Relaxed surfaces of TiAl12 (Cmmm)

Miller indices refer to the conventional cell with roughly a = 4.0 Å, b = 52.3 Å, c = 4.0 Å. A slab's termination, or an adsorbate's site, needn't be the most stable one. Unless it was free, the lattice is the bulk crystal's, which may come from another functional.

A (1 13 1) slab (96 Al and 8 Ti atoms), relaxed in RPBE:
104
Lattice="5.6785 0 0 1.445 32.509 0 0 0 21.8257" pbc="T T F"
Al 1.437 7.275 7.233
Al 5.716 29.788 7.248
Al 4.276 2.295 7.349
Al 1.435 2.403 7.261
Al 2.86 4.849 7.334
Al 5.691 4.856 7.332
Al 2.854 9.723 7.263
Al 5.696 9.723 7.262
Al 4.275 12.141 7.338
Al 1.453 27.228 7.302
Al 4.299 27.224 7.308
Al 2.878 29.724 7.292
Al 1.476 32.282 7.268
Al 4.28 32.293 7.263
Al 2.873 19.624 7.409
Al 5.704 19.629 7.414
Al 1.45 22.166 7.402
Al 4.288 22.172 7.395
Al 2.873 24.702 7.368
Al 5.711 24.685 7.372
Al 2.822 14.6 7.54
Al 5.732 14.595 7.543
Al 1.445 17.119 7.521
Al 4.284 17.065 7.491
Ti 4.274 7.286 7.566
Ti 1.435 12.116 7.64
Al 1.436 0.697 9.617
Al 4.277 0.658 9.632
Al 1.455 30.625 9.62
Al 4.3 30.627 9.617
Al 2.86 3.201 9.682
Al 5.694 3.201 9.68
Al 4.277 5.613 9.73
Al 2.839 8.082 9.714
Al 5.713 8.083 9.713
Al 1.452 25.607 9.718
Al 4.294 25.599 9.717
Al 2.876 28.102 9.676
Al 5.715 28.122 9.667
Ti 1.436 5.667 9.829
Al 1.437 10.489 9.769
Ti 4.275 10.473 9.815
Al 2.865 18.014 9.836
Al 5.701 18.019 9.834
Al 1.447 20.532 9.787
Al 4.283 20.538 9.779
Al 2.867 23.069 9.754
Al 5.709 23.055 9.754
Al 2.87 12.949 9.852
Al 5.681 12.949 9.853
Al 1.44 15.512 9.904
Al 4.281 15.474 9.894
Al 2.88 31.504 11.922
Al 5.717 31.541 11.932
Al 2.871 1.558 11.973
Al 5.683 1.557 11.974
Ti 4.278 4.034 12.011
Ti 1.438 8.84 11.997
Al 2.872 26.483 12.039
Al 5.715 26.478 12.046
Al 1.454 29.001 11.99
Al 4.297 28.996 11.992
Al 1.438 4.017 12.057
Al 2.84 6.423 12.113
Al 5.714 6.424 12.112
Al 4.276 8.893 12.096
Al 2.859 11.305 12.145
Al 5.693 11.306 12.143
Al 2.868 21.408 12.107
Al 5.704 21.417 12.109
Al 1.453 23.946 12.072
Al 4.289 23.961 12.071
Al 1.439 13.81 12.209
Al 4.276 13.848 12.194
Al 2.865 16.39 12.206
Al 5.698 16.388 12.209
Al 1.443 18.913 12.15
Al 4.283 18.894 12.159
Ti 1.439 2.39 14.186
Ti 4.279 7.221 14.259
Al 2.875 29.897 14.305
Al 5.714 29.951 14.335
Al 1.498 32.416 14.286
Al 4.266 32.42 14.282
Al 2.87 24.849 14.424
Al 5.71 24.843 14.43
Al 1.446 27.391 14.416
Al 4.294 27.386 14.412
Al 4.278 2.366 14.488
Al 2.862 9.65 14.493
Al 5.693 9.657 14.492
Al 4.277 12.212 14.477
Al 1.441 17.291 14.533
Al 2.866 19.787 14.524
Al 5.699 19.791 14.518
Al 1.446 22.313 14.458
Al 4.287 22.33 14.454
Al 2.857 4.783 14.564
Al 5.698 4.783 14.562
Al 1.438 7.232 14.593
Al 1.439 12.103 14.564
Al 2.843 14.733 14.557
Al 5.718 14.723 14.563
Al 4.282 17.227 14.578

A (1 13 1) slab with N added as an adsorbate (96 Al, 1 N and 8 Ti atoms), relaxed in RPBE with the first 52 atoms held:
105
Lattice="5.6785 0 0 1.445 32.509 0 0 0 21.8257" pbc="T T F"
Al 1.435 2.403 6.011
Al 1.437 7.275 5.983
Al 2.854 9.723 6.013
Al 5.696 9.723 6.012
Al 2.878 29.724 6.042
Al 5.716 29.788 5.998
Al 1.476 32.282 6.018
Al 4.28 32.293 6.013
Al 4.276 2.295 6.099
Al 2.86 4.849 6.084
Al 5.691 4.856 6.082
Al 4.275 12.141 6.088
Al 4.288 22.172 6.145
Al 2.873 24.702 6.118
Al 5.711 24.685 6.122
Al 1.453 27.228 6.052
Al 4.299 27.224 6.058
Al 4.284 17.065 6.241
Al 2.873 19.624 6.159
Al 5.704 19.629 6.164
Al 1.45 22.166 6.152
Ti 4.274 7.286 6.316
Al 2.822 14.6 6.29
Al 5.732 14.595 6.293
Al 1.445 17.119 6.271
Ti 1.435 12.116 6.39
Al 1.436 0.697 8.367
Al 4.277 0.658 8.382
Al 2.86 3.201 8.432
Al 5.694 3.201 8.43
Al 2.876 28.102 8.426
Al 5.715 28.122 8.417
Al 1.455 30.625 8.37
Al 4.3 30.627 8.367
Al 4.277 5.613 8.48
Al 2.839 8.082 8.464
Al 5.713 8.083 8.463
Al 1.437 10.489 8.519
Al 1.447 20.532 8.537
Al 4.283 20.538 8.529
Al 2.867 23.069 8.504
Al 5.709 23.055 8.504
Al 1.452 25.607 8.468
Al 4.294 25.599 8.467
Ti 1.436 5.667 8.579
Ti 4.275 10.473 8.565
Al 2.87 12.949 8.602
Al 5.681 12.949 8.603
Al 4.281 15.474 8.644
Al 2.865 18.014 8.586
Al 5.701 18.019 8.584
Al 1.44 15.512 8.654
Al 2.873 1.569 10.749
Al 5.676 1.57 10.744
Ti 1.439 8.851 10.746
Al 1.448 28.97 10.722
Al 4.306 28.965 10.717
Al 2.885 31.523 10.684
Al 1.437 4.036 10.798
Ti 4.278 4.063 10.764
Al 4.276 8.914 10.84
Al 1.446 23.918 10.828
Al 4.29 23.93 10.828
Al 2.871 26.456 10.799
Al 5.717 26.46 10.822
Al 2.841 6.446 10.863
Al 5.712 6.446 10.861
Al 2.859 11.323 10.888
Al 5.697 11.317 10.892
Al 4.284 13.853 10.942
Al 1.444 18.901 10.906
Al 4.283 18.885 10.909
Al 2.868 21.394 10.861
Al 5.706 21.405 10.865
Al 5.72 31.528 10.928
Al 1.447 13.817 10.962
Al 2.866 16.39 10.965
Al 5.698 16.385 10.967
Ti 1.432 2.493 12.965
Ti 4.275 7.279 13.003
Al 2.884 29.684 13.016
N 5.723 31.514 13.03
Al 0.128 0.095 13.14
Al 2.736 0.081 13.136
Al 5.714 29.62 13.099
Al 5.691 9.695 13.244
Al 4.285 12.226 13.23
Al 1.445 22.241 13.218
Al 4.285 22.264 13.21
Al 2.866 24.727 13.189
Al 5.708 24.745 13.212
Al 1.469 27.24 13.183
Al 4.287 27.22 13.183
Al 4.27 2.502 13.279
Al 2.852 4.867 13.321
Al 5.694 4.867 13.314
Al 1.436 7.291 13.336
Al 2.862 9.687 13.252
Al 1.448 12.124 13.303
Al 2.845 14.725 13.31
Al 5.717 14.718 13.318
Al 4.283 17.21 13.341
Al 1.445 17.275 13.3
Al 2.865 19.747 13.281
Al 5.702 19.755 13.268

A (1 13 1) slab with N added as an adsorbate (96 Al, 1 N and 8 Ti atoms), relaxed in RPBE with the first 52 atoms held:
105
Lattice="5.6785 0 0 1.445 32.509 0 0 0 21.8257" pbc="T T F"
Al 1.435 2.403 6.011
Al 1.437 7.275 5.983
Al 2.854 9.723 6.013
Al 5.696 9.723 6.012
Al 2.878 29.724 6.042
Al 5.716 29.788 5.998
Al 1.476 32.282 6.018
Al 4.28 32.293 6.013
Al 4.276 2.295 6.099
Al 2.86 4.849 6.084
Al 5.691 4.856 6.082
Al 4.275 12.141 6.088
Al 4.288 22.172 6.145
Al 2.873 24.702 6.118
Al 5.711 24.685 6.122
Al 1.453 27.228 6.052
Al 4.299 27.224 6.058
Al 4.284 17.065 6.241
Al 2.873 19.624 6.159
Al 5.704 19.629 6.164
Al 1.45 22.166 6.152
Ti 4.274 7.286 6.316
Al 2.822 14.6 6.29
Al 5.732 14.595 6.293
Al 1.445 17.119 6.271
Ti 1.435 12.116 6.39
Al 1.436 0.697 8.367
Al 4.277 0.658 8.382
Al 2.86 3.201 8.432
Al 5.694 3.201 8.43
Al 2.876 28.102 8.426
Al 5.715 28.122 8.417
Al 1.455 30.625 8.37
Al 4.3 30.627 8.367
Al 4.277 5.613 8.48
Al 2.839 8.082 8.464
Al 5.713 8.083 8.463
Al 1.437 10.489 8.519
Al 1.447 20.532 8.537
Al 4.283 20.538 8.529
Al 2.867 23.069 8.504
Al 5.709 23.055 8.504
Al 1.452 25.607 8.468
Al 4.294 25.599 8.467
Ti 1.436 5.667 8.579
Ti 4.275 10.473 8.565
Al 2.87 12.949 8.602
Al 5.681 12.949 8.603
Al 4.281 15.474 8.644
Al 2.865 18.014 8.586
Al 5.701 18.019 8.584
Al 1.44 15.512 8.654
Al 2.869 1.558 10.72
Al 5.68 1.55 10.72
Al 2.882 31.511 10.679
Al 5.712 31.541 10.686
Al 1.438 4.016 10.803
Ti 4.275 4.032 10.764
Ti 1.438 8.834 10.757
Al 1.446 23.955 10.833
Al 4.288 23.976 10.824
Al 2.871 26.49 10.794
Al 5.712 26.488 10.804
Al 1.45 29.006 10.751
Al 4.296 28.996 10.751
Al 2.839 6.421 10.87
Al 5.712 6.424 10.867
Al 4.277 8.907 10.857
Al 2.842 11.318 10.916
Al 5.708 11.316 10.918
Al 1.442 13.83 10.907
Al 1.446 18.895 10.901
Al 4.285 18.882 10.916
Al 2.866 21.417 10.86
Al 5.705 21.428 10.858
Al 4.28 13.835 10.983
Al 2.856 16.353 11.008
Al 5.702 16.352 11.007
Ti 1.434 2.39 12.934
Ti 4.276 7.22 13.016
Al 1.496 32.412 13.044
Al 4.261 32.418 13.04
Al 2.868 29.907 13.062
Al 5.711 29.958 13.091
Al 4.275 2.361 13.232
Al 4.274 12.099 13.19
Al 1.448 22.328 13.209
Al 4.285 22.367 13.199
Al 2.865 24.871 13.175
Al 5.71 24.872 13.185
Al 1.444 27.423 13.181
Al 4.288 27.396 13.17
Al 2.853 4.779 13.32
Al 5.696 4.774 13.318
Al 2.845 9.633 13.257
Al 5.709 9.64 13.254
Al 1.448 17.389 13.291
Al 2.876 19.837 13.271
Al 5.699 19.848 13.26
Al 1.435 7.219 13.353
Al 2.924 14.8 13.392
Al 5.628 14.799 13.395
Al 4.284 17.286 13.375
Al 1.444 12.032 13.49
N 1.437 13.838 13.965
